Relaxed structures from a DFT study of interstitial H near the interface of amorphous HfO2 on amorphous InGa3Zn2O8

They can include metastable forms and reference structures, such as a clean host or a free molecule. Learned potentials proposed many of the starting structures, and made any amorphous part.

A periodic cell (Ga30HHf40In10O160Zn20, charge +1), relaxed in HSE06:
261
Lattice="11 0 0 0 11 0 0 0 25.96" pbc="T T T"
O 6.273 8.398 0.006
Ga 0.858 4.849 0.177
O 0.63 1.339 0.392
Ga 1.798 9.363 0.561
O 4.507 5.748 0.728
O 4.287 10.987 0.662
O 0.483 8.096 0.848
O 10.271 5.847 0.94
O 3.434 8.46 0.905
Zn 4.762 1.889 0.99
In 9.746 2.433 1.1
O 7.713 9.96 1.3
Zn 7.29 0.845 1.698
O 1.821 5.512 1.66
O 7.179 5.851 1.708
Zn 7.072 7.965 1.774
In 9.782 9.799 1.83
O 1.04 10.373 1.954
Ga 1.402 1.289 2.139
O 6.216 2.617 2.141
Zn 5.7 4.576 2.075
Ga 4.492 9.772 2.089
O 3.15 2.024 2.185
Ga 0.507 6.774 2.262
O 0.591 3.023 2.395
In 3.461 6.762 2.439
O 9.009 7.779 2.35
O 9.346 0.852 2.469
O 8.909 3.727 2.549
Ga 8.894 5.615 2.529
Zn 2.61 3.841 2.694
O 5.212 8.073 2.853
O 5.772 0.046 2.978
O 1.721 7.848 3.141
O 4.218 4.906 3.364
O 10.593 5.793 3.544
O 3.344 10.164 3.479
Zn 7.551 2.877 3.607
Zn 4.05 1.01 3.698
Ga 1.514 9.653 3.726
Ga 0.15 4.066 3.881
O 10.283 9.634 3.984
O 1.167 0.749 4.085
O 8.194 6.041 4.303
In 10.081 0.782 4.495
In 9.032 7.956 4.491
Ga 6.739 10.64 4.461
O 1.884 4.267 4.569
Ga 5.431 7.865 4.699
O 7.078 8.876 4.688
O 8.019 0.951 4.935
O 3.472 6.894 4.876
O 10.24 2.952 5.028
O 6.62 3.554 5.103
Ga 3.45 5.05 5.149
O 3.691 1.958 5.276
Ga 7.22 5.187 5.553
O 1.603 9.297 5.582
O 5.896 6.428 5.707
O 5.866 0.228 5.974
In 1.904 1.262 6.006
Ga 2.749 8.019 6.109
Zn 5.068 2.911 6.157
O 4.561 8.686 6.332
O 9.707 7.902 6.457
O 10.791 0.324 6.563
Ga 7.435 1.108 6.742
Zn 10.998 9.323 6.663
Ga 10.442 3.386 6.79
O 4.07 4.532 6.829
Ga 4.726 10.374 7.094
O 1.047 2.64 7.313
O 10.54 5.134 7.276
O 7.945 5.175 7.278
O 3.024 0.016 7.378
Zn 5.63 7.226 7.394
O 6.314 2.318 7.573
O 9.084 2.325 7.576
Ga 9.14 6.583 7.597
O 2.047 7.409 7.694
O 8.282 10.765 7.771
Ga 9.892 0.641 8.189
Zn 0.95 5.863 8.232
O 7.375 7.62 8.238
O 0.417 9.79 8.649
O 5.751 10.36 8.61
In 7.691 3.593 8.678
Ga 4.208 4.667 8.755
Ga 7.435 9.403 8.796
O 4.54 6.65 8.889
Ga 2.195 10.345 8.88
Zn 1.771 2.651 9.018
Zn 5.457 1.567 9.173
O 3.764 2.884 9.155
O 10.195 6.874 9.205
Ga 2.842 7.387 9.428
O 6.019 4.627 9.561
O 2.368 5.459 9.583
O 3.44 9.174 9.571
O 1.95 0.777 9.964
O 9.895 0.972 10.027
Ga 10.741 8.667 9.982
O 7.183 2.037 10.099
In 6.332 6.638 10.144
O 8.96 9.301 10.053
O 8.869 4.143 10.462
O 6.434 8.826 10.474
O 1.341 7.814 10.601
Ga 4.87 9.906 10.605
Ga 9.575 5.844 10.661
O 4.829 0.724 10.756
O 1.12 3.154 10.758
Ga 8.312 0.917 11.018
Zn 0.482 0.429 11.117
In 3.305 2.003 11.201
O 8.162 6.843 11.183
Ga 1.847 4.814 11.38
Zn 7.229 3.449 11.566
Ga 7.976 8.841 11.585
O 3.532 4.027 11.694
O 10.984 5.332 11.699
O 0.07 9.582 11.84
O 5.152 6.658 11.869
In 10.286 3.14 12.034
O 7.779 10.613 12.227
O 4.548 9.438 12.346
O 8.336 2.06 12.517
Ga 4.735 5.051 12.53
Ga 1.146 8.036 12.487
O 10.99 1.291 12.799
O 2.113 6.315 12.822
O 2.808 0.953 12.912
H 7.75 7.116 12.919
O 6.234 4.112 12.985
Zn 5.591 8.087 13.156
O 7.631 8.014 13.284
O 1.277 3.701 13.352
O 10.613 7.407 13.427
Zn 10.386 10.449 13.446
Zn 3.448 10.234 13.604
O 9.708 4.187 13.809
Hf 0.275 5.486 13.872
O 2.133 8.618 14.03
Hf 7.427 0.821 14.12
Hf 1.567 1.922 14.117
O 4.309 5.25 14.371
O 5.74 2.021 14.738
Hf 3.176 6.918 14.715
O 8.931 10.659 14.732
Zn 9.274 7.62 14.801
O 4.932 7.941 14.949
O 0.539 10.796 15.048
Hf 5.736 4.015 15.063
O 8.48 2.114 15.349
O 6.136 10.598 15.257
O 1.67 5.674 15.371
O 3.03 2.426 15.504
O 3.3 10.575 15.509
O 7.333 5.04 15.601
O 10.109 5.915 15.627
O 0.398 2.189 15.767
Hf 9.141 4.074 15.821
Hf 9.952 0.833 16.12
Hf 4.601 0.972 16.13
O 7.992 7.978 16.125
Hf 1.59 9.466 16.15
Hf 6.154 8.86 16.447
O 2.703 7.684 16.594
O 10.958 8.104 16.653
O 5.407 3.942 17.044
O 10.967 4.113 17.069
Hf 0.692 6.197 17.1
Hf 1.828 2.984 17.161
O 5.494 7.169 17.538
O 10.098 10.378 17.516
O 5.945 1.191 17.62
O 8.447 4.264 17.72
Hf 6.842 5.589 17.827
Hf 9.114 8.509 17.797
O 9.533 1.833 17.883
O 3.497 1.867 17.89
O 4.912 9.701 17.893
O 7.456 9.671 17.939
O 2.136 10.107 17.883
O 2.179 4.828 18.011
Hf 3.682 8.063 18.443
O 1.049 1.771 18.562
O 8.234 6.837 18.672
Hf 5.269 2.822 18.817
Hf 10.063 3.644 18.915
O 10.753 5.758 18.915
O 1.653 7.503 18.971
Hf 6.41 10.946 19.245
Hf 10.084 0.429 19.264
Hf 2.67 0.494 19.326
O 6.086 4.733 19.441
O 10.141 8.42 19.557
O 3.835 6.437 19.671
O 6.91 2.076 19.808
Hf 1.78 5.616 19.931
O 4.622 0.925 19.988
O 3.259 9.403 20.081
O 8.373 10.798 20.116
O 0.783 10.772 20.174
O 0.734 3.895 20.322
O 8.855 4.517 20.27
O 4.187 3.434 20.443
O 9.879 2.08 20.462
Hf 9.462 6.491 20.458
Hf 0.97 8.763 20.523
O 6.144 9.753 20.939
O 2.36 1.601 21.131
Hf 4.73 5.318 21.199
Hf 7.585 3.268 21.289
O 0.415 6.783 21.269
O 8.059 7.685 21.318
Hf 0.563 2.292 21.546
O 2.657 5.592 21.75
Hf 8.111 9.626 21.811
Hf 4.371 9.047 21.872
O 10.279 9.466 21.934
Hf 4.202 2.008 22.014
O 6.627 4.912 21.99
O 5.287 7.183 22.009
O 2.284 8.433 22.141
O 6.215 2.152 22.509
O 9.13 5.72 22.477
O 4.224 10.964 22.526
O 8.687 2.818 22.924
O 4.231 3.971 22.906
Hf 7.23 6.684 22.948
O 0.473 3.471 23.136
Hf 1.63 6.764 23.083
O 0.428 0.936 23.238
O 7.182 8.716 23.474
O 8.675 10.748 23.487
Hf 10.667 10.148 23.744
Hf 9.655 4.369 23.861
O 3.163 1.711 24.022
O 0.343 8.206 23.976
O 4.267 8.925 24.012
Hf 7.094 2.215 24.411
O 3.098 6.36 24.408
O 0.303 5.79 24.506
O 5.785 5.972 24.465
Hf 3.924 10.861 24.562
O 6.078 0.317 24.694
Hf 1.267 2.177 24.677
O 8.461 6.625 24.732
Hf 4.134 4.488 24.788
O 8.018 3.955 25.026
O 1.922 10.303 24.967
Hf 7.497 9.949 25.137
O 5.413 3.012 25.407
Hf 10.188 7.358 25.392
Hf 4.626 7.461 25.356
O 10.664 3.496 25.53
O 2.322 3.823 25.47
O 9.601 9.414 25.494
Zn 7.211 5.506 25.802
O 8.21 1.321 25.89

A periodic cell (Ga30HHf40In10O160Zn20, net moment 1 μB), relaxed in HSE06:
261
Lattice="11 0 0 0 11 0 0 0 25.96" pbc="T T T"
O 6.248 8.409 0.012
Ga 0.859 4.855 0.156
O 0.637 1.357 0.415
Ga 1.782 9.385 0.577
O 4.292 -0.001 0.674
O 4.491 5.755 0.739
O 10.265 5.866 0.928
O 0.434 8.144 0.865
O 3.414 8.47 0.914
Zn 4.763 1.9 1.003
In 9.757 2.452 1.119
O 7.723 9.97 1.279
O 1.806 5.53 1.646
Zn 7.299 0.853 1.689
O 7.173 5.862 1.7
Zn 7.066 7.983 1.779
In 9.775 9.799 1.849
O 1.031 10.391 1.98
O 6.214 2.637 2.145
Zn 5.684 4.594 2.065
Ga 4.484 9.786 2.101
Ga 1.397 1.303 2.163
O 3.145 2.037 2.201
Ga 0.49 6.788 2.253
O 0.581 3.037 2.419
O 8.989 7.79 2.389
O 9.341 0.864 2.49
Ga 8.878 5.648 2.545
In 3.447 6.777 2.452
O 8.912 3.754 2.564
Zn 2.59 3.858 2.699
O 5.206 8.093 2.858
O 5.772 0.061 2.979
O 1.702 7.865 3.135
O 4.203 4.914 3.362
O 10.582 5.816 3.547
O 3.333 10.18 3.492
Zn 7.532 2.922 3.611
Zn 4.044 1.022 3.721
Ga 1.5 9.666 3.746
Ga 0.126 4.087 3.897
O 10.26 9.649 4.013
O 1.148 0.775 4.11
O 8.178 6.062 4.316
In 10.064 0.802 4.526
In 9.029 7.963 4.547
Ga 6.727 10.659 4.473
O 1.864 4.3 4.573
Ga 5.421 7.894 4.711
O 7.071 8.896 4.7
O 3.461 6.91 4.853
O 8.007 0.962 4.964
O 10.215 3.004 5.071
O 6.599 3.6 5.102
Ga 3.442 5.067 5.148
O 3.673 1.99 5.283
Ga 7.206 5.226 5.58
O 1.566 9.286 5.59
O 5.871 6.457 5.722
O 5.825 0.244 5.968
In 1.877 1.331 6.027
Ga 2.728 8.017 6.1
Zn 5.05 2.95 6.17
O 4.522 8.714 6.323
O 9.715 7.884 6.519
O 10.798 0.359 6.597
Zn 10.976 9.334 6.702
Ga 7.402 1.109 6.764
Ga 10.387 3.444 6.841
O 4.027 4.559 6.835
Ga 4.659 10.405 7.091
O 1.032 2.739 7.314
O 7.925 5.226 7.299
O 2.946 0.041 7.388
Zn 5.602 7.26 7.414
O 10.485 5.171 7.451
O 6.301 2.345 7.558
O 9.07 2.35 7.616
O 2.035 7.354 7.663
Ga 9.077 6.656 7.75
O 8.277 10.795 7.797
Ga 9.887 0.661 8.227
Zn 1.074 5.721 8.168
O 7.361 7.72 8.188
O 5.722 10.428 8.574
In 7.654 3.643 8.679
O 0.316 9.778 8.685
Ga 4.157 4.654 8.791
Ga 7.379 9.465 8.823
O 4.546 6.681 8.909
Ga 2.101 10.358 8.898
Zn 1.709 2.613 9.035
Zn 5.416 1.569 9.148
O 3.71 2.839 9.097
Ga 2.834 7.394 9.402
O 5.936 4.585 9.547
O 9.885 6.974 9.5
O 3.406 9.197 9.481
O 2.4 5.444 9.575
O 1.851 0.752 10.023
O 9.91 1.01 10.065
O 7.129 2.077 10.074
In 6.365 6.614 10.147
Ga 10.652 8.691 10.087
O 8.837 9.401 10.183
O 6.354 8.858 10.448
O 8.821 4.151 10.472
O 1.352 7.837 10.551
Ga 4.77 9.908 10.6
O 4.756 0.715 10.713
O 1.181 3.172 10.783
Ga 9.387 5.848 10.932
Ga 8.312 1.039 10.996
In 3.275 2.028 11.163
Zn 0.432 0.403 11.299
Zn 7.184 3.432 11.545
Ga 1.889 4.821 11.455
O 3.633 4.062 11.592
O 0.001 5.335 11.714
Ga 7.758 9.176 11.674
O 0.047 9.556 11.843
O 5.179 6.682 11.858
In 10.326 3.153 12.021
O 7.439 10.914 12.171
O 4.396 9.378 12.308
Ga 1.263 8.05 12.434
O 8.433 2.162 12.495
Ga 4.774 5.075 12.513
O 8.603 5.987 12.665
H 7.794 5.458 12.772
O 2.171 6.384 12.781
O 0.166 1.433 12.879
O 2.971 1.094 12.987
O 6.316 4.206 13.003
Zn 5.623 8.13 13.123
O 7.554 8.35 13.223
O 1.512 3.922 13.312
O 10.693 7.581 13.497
Zn 3.451 10.297 13.617
Zn 10.315 9.588 13.737
Hf 0.249 5.577 13.859
O 10.017 3.978 13.965
O 2.199 8.643 14.031
Hf 7.441 0.833 14.107
Hf 1.688 2.137 14.055
O 4.308 5.258 14.339
Zn 8.674 7.181 14.376
O 8.912 10.633 14.645
O 5.793 2.056 14.718
Hf 3.214 6.947 14.691
O 4.974 7.94 14.931
Hf 5.689 4.015 15.089
O 0.419 10.499 15.063
O 8.555 2.081 15.336
O 1.659 5.747 15.331
O 6.124 10.627 15.264
O 3.201 2.582 15.521
O 3.278 10.648 15.526
O 7.339 5.013 15.58
O 10.049 5.926 15.592
O 0.657 1.953 15.794
Hf 9.163 4.036 15.822
Hf 10.026 0.751 16.014
Hf 4.634 1 16.107
O 7.984 7.896 16.056
Hf 1.642 9.416 16.174
Hf 6.193 8.842 16.411
O 2.8 7.678 16.596
O 0.053 8.052 16.75
O 10.99 4.032 16.993
O 5.447 3.944 17.076
Hf 0.673 6.139 17.062
Hf 1.901 2.935 17.172
O 5.536 7.145 17.536
O 10.071 10.339 17.472
O 5.978 1.181 17.612
O 8.473 4.224 17.735
Hf 9.164 8.437 17.69
O 9.63 1.798 17.82
Hf 6.869 5.561 17.832
O 3.534 1.816 17.887
O 7.499 9.621 17.887
O 4.964 9.668 17.916
O 2.154 10.084 17.917
O 2.181 4.804 17.99
Hf 3.733 8.029 18.447
O 1.11 1.778 18.627
O 8.273 6.801 18.651
Hf 5.308 2.789 18.832
Hf 10.101 3.598 18.893
O 10.777 5.704 18.894
O 1.704 7.478 18.994
Hf 10.095 0.391 19.208
Hf 6.425 10.882 19.191
Hf 2.697 0.467 19.334
O 6.144 4.694 19.469
O 10.154 8.386 19.518
O 3.874 6.375 19.645
O 6.942 2.055 19.807
Hf 1.803 5.59 19.913
O 4.655 0.91 19.989
O 3.301 9.382 20.09
O 8.381 10.766 20.076
O 0.783 10.751 20.174
O 0.758 3.873 20.338
O 8.911 4.489 20.285
O 9.897 2.041 20.423
O 4.2 3.414 20.439
Hf 9.476 6.478 20.435
Hf 0.975 8.738 20.488
O 6.149 9.721 20.904
O 2.389 1.551 21.157
Hf 4.745 5.299 21.198
Hf 7.596 3.269 21.267
O 0.42 6.763 21.256
O 8.064 7.66 21.308
Hf 0.582 2.242 21.511
O 2.674 5.592 21.74
Hf 8.106 9.611 21.774
Hf 4.388 9.039 21.872
O 10.263 9.433 21.919
Hf 4.226 1.989 22.012
O 6.639 4.905 22.003
O 5.284 7.167 22.002
O 2.288 8.428 22.13
O 6.231 2.152 22.513
O 9.136 5.725 22.508
O 4.27 10.954 22.542
O 8.708 2.786 22.897
O 4.236 3.958 22.905
Hf 7.23 6.682 22.95
O 0.5 3.427 23.117
Hf 1.638 6.766 23.063
O 0.428 0.914 23.238
O 7.123 8.73 23.431
O 8.66 10.733 23.46
Hf 10.648 10.134 23.716
Hf 9.696 4.32 23.81
O 3.179 1.699 24.028
O 0.367 8.211 23.98
O 4.245 8.916 24.022
Hf 7.105 2.231 24.411
O 3.091 6.349 24.408
O 0.297 5.786 24.487
O 5.775 5.974 24.474
Hf 3.94 10.854 24.575
O 6.101 0.323 24.717
Hf 1.28 2.15 24.677
Hf 4.136 4.485 24.78
O 8.414 6.752 24.754
O 8.025 4.003 24.959
O 1.935 10.332 24.993
Hf 7.493 9.915 25.108
O 5.423 3.021 25.413
Hf 10.188 7.363 25.375
Hf 4.609 7.456 25.367
O 10.669 3.495 25.522
O 2.323 3.816 25.464
O 9.593 9.424 25.465
Zn 7.237 5.531 25.79
O 8.227 1.388 25.908

A periodic cell (Ga30HHf40In10O160Zn20, charge -1), relaxed in HSE06:
261
Lattice="11 0 0 0 11 0 0 0 25.96" pbc="T T T"
O 6.246 8.399 0.013
Ga 0.857 4.845 0.157
O 0.645 1.356 0.411
Ga 1.787 9.376 0.575
O 4.492 5.749 0.734
O 4.295 10.996 0.668
O 10.269 5.853 0.919
O 0.444 8.128 0.85
O 3.421 8.466 0.912
Zn 4.768 1.897 1.004
In 9.759 2.453 1.12
O 7.721 9.969 1.272
O 1.815 5.526 1.639
Zn 7.302 0.855 1.687
O 7.173 5.861 1.699
Zn 7.063 7.98 1.787
In 9.778 9.802 1.839
O 1.036 10.387 1.965
O 6.217 2.635 2.142
Zn 5.694 4.592 2.091
Ga 4.491 9.786 2.102
Ga 1.403 1.305 2.163
O 3.152 2.043 2.196
Ga 0.497 6.78 2.245
O 0.584 3.041 2.411
O 8.993 7.787 2.368
O 9.341 0.864 2.481
In 3.453 6.779 2.468
O 8.896 3.746 2.551
Ga 8.876 5.636 2.55
Zn 2.612 3.863 2.708
O 5.205 8.096 2.87
O 5.775 0.064 2.976
O 1.706 7.862 3.125
O 4.213 4.934 3.374
O 10.586 5.806 3.532
O 3.331 10.187 3.477
Zn 7.543 2.897 3.627
Zn 4.046 1.024 3.724
Ga 1.498 9.662 3.74
Ga 0.15 4.087 3.903
O 10.279 9.652 3.979
O 1.158 0.776 4.09
O 8.181 6.064 4.31
In 10.074 0.808 4.522
In 9.035 7.971 4.524
Ga 6.734 10.671 4.474
O 1.887 4.307 4.561
Ga 5.421 7.909 4.735
O 7.081 8.906 4.676
O 8.009 0.988 4.947
O 3.455 6.925 4.881
O 10.232 3.003 5.063
O 6.586 3.614 5.08
Ga 3.446 5.085 5.181
O 3.677 1.983 5.289
Ga 7.21 5.226 5.58
O 1.595 9.303 5.584
O 5.887 6.47 5.729
O 5.844 0.25 5.97
In 1.889 1.279 6.03
Ga 2.739 8.03 6.149
Zn 5.052 2.955 6.18
O 4.547 8.715 6.344
O 9.749 7.896 6.46
O 10.797 0.345 6.556
Zn 0.005 9.332 6.704
Ga 7.426 1.121 6.77
Ga 10.434 3.458 6.836
O 4.072 4.573 6.845
Ga 4.691 10.404 7.109
O 1.03 2.663 7.314
O 7.922 5.236 7.301
O 2.978 0.038 7.401
O 10.517 5.182 7.39
Zn 5.66 7.224 7.455
O 6.326 2.365 7.551
O 9.101 2.357 7.607
Ga 9.107 6.669 7.699
O 2.037 7.44 7.724
O 8.312 10.803 7.777
O 7.423 7.747 8.136
Ga 9.926 0.662 8.22
Zn 0.82 5.983 8.48
O 5.768 10.478 8.575
In 7.698 3.643 8.69
O 0.339 9.853 8.674
Ga 4.204 4.697 8.828
Ga 7.41 9.472 8.803
O 4.613 6.658 8.949
Ga 2.143 10.372 8.927
Zn 1.741 2.692 9.017
Zn 5.426 1.595 9.147
O 3.732 2.885 9.097
O 10.13 6.969 9.321
Ga 2.913 7.417 9.421
O 3.476 9.227 9.487
O 5.993 4.572 9.604
O 2.38 5.521 9.624
O 1.876 0.778 10.035
Ga 10.694 8.693 10.037
O 9.91 1.019 10.064
O 7.145 2.058 10.062
O 8.882 9.354 10.137
In 6.578 6.587 10.248
O 6.385 8.88 10.423
O 8.845 4.106 10.523
O 1.412 7.936 10.556
Ga 4.825 9.942 10.616
O 4.764 0.754 10.728
O 1.175 3.225 10.754
Ga 8.322 1.05 11.012
Ga 9.161 5.925 10.974
In 3.268 2.06 11.169
Zn 0.434 0.412 11.28
Ga 1.875 4.875 11.445
Zn 7.133 3.437 11.518
O 3.636 4.093 11.574
Ga 7.811 9.137 11.634
O 10.911 5.401 11.675
O 5.194 6.704 11.836
O 0.023 9.577 11.84
In 10.293 3.199 11.96
O 7.503 10.871 12.166
O 4.45 9.445 12.335
Ga 1.233 8.086 12.435
O 8.377 2.168 12.525
Ga 4.784 5.101 12.49
O 0.141 1.476 12.831
O 2.139 6.426 12.763
O 2.919 1.143 13.004
O 6.293 4.186 13.017
O 8.747 5.799 12.976
H 7.965 5.244 13.125
Zn 5.628 8.137 13.119
O 1.517 3.993 13.249
O 7.571 8.284 13.165
O 10.678 7.622 13.524
Zn 3.425 10.337 13.605
Zn 10.274 9.598 13.719
Hf 0.15 5.58 13.803
Hf 1.616 2.214 14.024
O 10.14 3.834 14.05
O 2.197 8.675 14.024
Hf 7.431 0.838 14.089
O 4.281 5.268 14.319
Zn 8.654 7.201 14.406
O 5.765 2.044 14.706
Hf 3.174 6.945 14.659
O 8.882 10.625 14.653
O 4.954 7.932 14.924
Hf 5.635 4.002 15.077
O 0.382 10.481 15.065
O 1.599 5.769 15.283
O 6.101 10.62 15.265
O 8.52 2.059 15.355
O 3.178 2.607 15.513
O 3.26 10.648 15.531
O 7.301 4.972 15.597
O 10.01 5.902 15.611
O 0.656 1.921 15.797
Hf 9.146 4.013 15.824
Hf 10.005 0.738 16.014
Hf 4.614 0.997 16.095
O 7.951 7.893 16.065
Hf 1.627 9.409 16.155
Hf 6.159 8.838 16.401
O 2.776 7.665 16.583
O 0.026 8.04 16.755
O 10.972 4.005 16.997
Hf 0.637 6.118 17.023
O 5.412 3.929 17.078
Hf 1.885 2.916 17.165
O 5.514 7.13 17.535
O 10.044 10.329 17.476
O 5.957 1.167 17.61
O 8.46 4.208 17.744
Hf 9.143 8.426 17.691
O 9.617 1.786 17.825
Hf 6.849 5.544 17.814
O 3.515 1.8 17.881
O 7.475 9.611 17.891
O 4.941 9.654 17.919
O 2.137 10.065 17.912
O 2.159 4.796 17.969
Hf 3.712 8.017 18.432
O 1.094 1.756 18.632
O 8.255 6.785 18.645
Hf 5.292 2.775 18.825
Hf 10.089 3.587 18.891
O 10.765 5.694 18.89
O 1.693 7.477 19.003
Hf 10.087 0.381 19.207
Hf 6.412 10.871 19.186
Hf 2.683 0.447 19.326
O 6.133 4.679 19.463
O 10.136 8.376 19.52
O 3.857 6.358 19.632
O 6.929 2.044 19.802
Hf 1.787 5.582 19.891
O 4.64 0.899 19.986
O 3.29 9.372 20.089
O 8.37 10.758 20.077
O 0.772 10.737 20.177
O 0.751 3.861 20.331
O 8.903 4.479 20.289
O 9.884 2.03 20.426
O 4.186 3.402 20.435
Hf 9.464 6.468 20.425
Hf 0.962 8.725 20.487
O 6.139 9.713 20.905
O 2.38 1.536 21.155
Hf 4.731 5.29 21.187
Hf 7.581 3.26 21.26
O 0.405 6.752 21.254
O 8.052 7.65 21.304
Hf 0.575 2.232 21.503
O 2.66 5.581 21.727
Hf 8.097 9.6 21.771
Hf 4.377 9.03 21.867
O 10.251 9.423 21.918
Hf 4.215 1.979 22.007
O 6.626 4.897 21.996
O 5.272 7.158 21.993
O 2.278 8.418 22.13
O 6.22 2.143 22.508
O 9.124 5.718 22.506
O 4.262 10.944 22.538
O 8.694 2.78 22.893
O 4.226 3.951 22.901
Hf 7.222 6.671 22.946
O 0.489 3.417 23.108
Hf 1.63 6.751 23.056
O 0.42 0.904 23.236
O 7.119 8.718 23.431
O 8.653 10.723 23.458
Hf 10.641 10.124 23.712
Hf 9.688 4.313 23.806
O 3.173 1.689 24.022
O 0.357 8.2 23.971
O 4.245 8.907 24.02
Hf 7.101 2.223 24.405
O 3.089 6.344 24.399
O 0.292 5.775 24.48
O 5.772 5.968 24.468
Hf 3.936 10.845 24.572
O 6.099 0.313 24.71
Hf 1.275 2.144 24.67
Hf 4.134 4.479 24.777
O 8.411 6.742 24.752
O 8.017 3.999 24.954
O 1.936 10.318 24.986
Hf 7.488 9.907 25.107
O 5.419 3.012 25.403
Hf 4.604 7.447 25.37
Hf 10.186 7.352 25.374
O 10.664 3.487 25.514
O 2.319 3.811 25.452
O 9.592 9.417 25.464
Zn 7.231 5.526 25.792
O 8.227 1.385 25.899
